Relaxed structures: Fe(110) on ZrSiO4(100) (zircon structure)

The metal film is strained to fit the substrate, and the learned potential PET-MAD placed it. DFT then relaxed the substrate's upper half and the film's two nearest planes, with the rest of the film rigid.

The substrate's slab alone (48 O, 12 Si and 12 Zr atoms), relaxed in r2SCAN+rVV10:
72
Lattice="5.9825 0 0 0 13.2147 0 0 0 27.4158" pbc="T T F"
O 2.499 1.651 5.501
O 3.483 4.954 5.5
O 2.499 8.258 5.501
O 3.483 11.562 5.5
O 4.843 0.46 6.547
O 4.842 2.841 6.546
O 1.14 3.763 6.546
O 1.141 6.144 6.547
O 4.843 7.068 6.547
O 4.842 9.449 6.546
O 1.14 10.371 6.546
O 1.141 12.751 6.547
Si 3.704 1.65 6.563
Si 2.279 4.953 6.563
Si 3.704 8.258 6.563
Si 2.279 11.561 6.563
Zr 0.819 1.65 6.723
Zr 5.163 4.954 6.722
Zr 0.819 8.258 6.723
Zr 5.163 11.561 6.722
O 2.723 1.651 7.91
O 3.261 4.954 7.909
O 2.723 8.258 7.91
O 3.261 11.562 7.909
O 0.336 1.653 8.768
O 5.646 4.955 8.768
O 0.336 8.26 8.768
O 5.646 11.562 8.768
O 4.164 0.434 9.986
Zr 2.243 1.652 9.986
Si 5.235 1.652 9.986
O 4.164 2.87 9.986
O 1.819 3.737 9.986
Si 0.748 4.956 9.986
Zr 3.739 4.956 9.986
O 1.819 6.174 9.986
O 4.164 7.041 9.986
Zr 2.243 8.259 9.986
Si 5.235 8.259 9.986
O 4.164 9.478 9.986
O 1.819 10.345 9.986
Si 0.748 11.563 9.986
Zr 3.739 11.563 9.986
O 1.819 12.781 9.986
O 0.337 1.652 11.204
O 5.645 4.956 11.204
O 0.337 8.259 11.204
O 5.645 11.563 11.204
O 2.724 1.651 12.06
O 3.259 4.956 12.06
O 2.724 8.259 12.06
O 3.259 11.564 12.06
Zr 0.819 1.65 13.249
Zr 5.164 4.953 13.25
Zr 0.819 8.257 13.249
Zr 5.164 11.56 13.25
O 4.842 0.46 13.425
Si 3.704 1.65 13.406
O 4.843 2.841 13.423
O 1.139 3.764 13.422
Si 2.279 4.953 13.407
O 1.141 6.144 13.424
O 4.842 7.067 13.425
Si 3.704 8.258 13.406
O 4.843 9.448 13.423
O 1.139 10.371 13.422
Si 2.279 11.56 13.407
O 1.141 12.751 13.424
O 2.499 1.649 14.469
O 3.484 4.951 14.47
O 2.499 8.257 14.469
O 3.484 11.558 14.47

The strained film alone (56 Fe atoms), relaxed in r2SCAN+rVV10:
56
Lattice="5.9825 0 0 0 13.2147 0 0 0 27.4158" pbc="T T F"
Fe 0.262 0.071 16.691
Fe 4.108 1.015 16.691
Fe 1.972 1.959 16.691
Fe 5.818 2.903 16.691
Fe 3.681 3.847 16.691
Fe 1.544 4.791 16.691
Fe 5.39 5.735 16.691
Fe 3.254 6.679 16.691
Fe 1.117 7.623 16.691
Fe 4.963 8.567 16.691
Fe 2.826 9.511 16.691
Fe 0.69 10.454 16.691
Fe 4.536 11.398 16.691
Fe 2.399 12.342 16.691
Fe 2.185 0.546 18.691
Fe 0.048 1.49 18.691
Fe 3.894 2.434 18.691
Fe 1.757 3.378 18.691
Fe 5.603 4.322 18.691
Fe 3.467 5.265 18.691
Fe 1.33 6.209 18.691
Fe 5.176 7.153 18.691
Fe 3.039 8.097 18.691
Fe 0.903 9.041 18.691
Fe 4.748 9.985 18.691
Fe 2.612 10.929 18.691
Fe 0.475 11.873 18.691
Fe 4.321 12.817 18.691
Fe 0.25 0.076 20.72
Fe 4.096 1.02 20.72
Fe 1.959 1.964 20.72
Fe 5.805 2.908 20.72
Fe 3.668 3.852 20.72
Fe 1.532 4.795 20.72
Fe 5.378 5.739 20.72
Fe 3.241 6.683 20.72
Fe 1.104 7.627 20.72
Fe 4.95 8.571 20.72
Fe 2.814 9.515 20.72
Fe 0.677 10.459 20.72
Fe 4.523 11.403 20.72
Fe 2.386 12.347 20.72
Fe 2.173 0.548 22.738
Fe 0.036 1.492 22.738
Fe 3.882 2.436 22.738
Fe 1.745 3.38 22.738
Fe 5.591 4.324 22.738
Fe 3.455 5.267 22.738
Fe 1.318 6.211 22.738
Fe 5.164 7.155 22.738
Fe 3.027 8.099 22.738
Fe 0.891 9.043 22.738
Fe 4.737 9.987 22.738
Fe 2.6 10.931 22.738
Fe 0.463 11.875 22.738
Fe 4.309 12.819 22.738
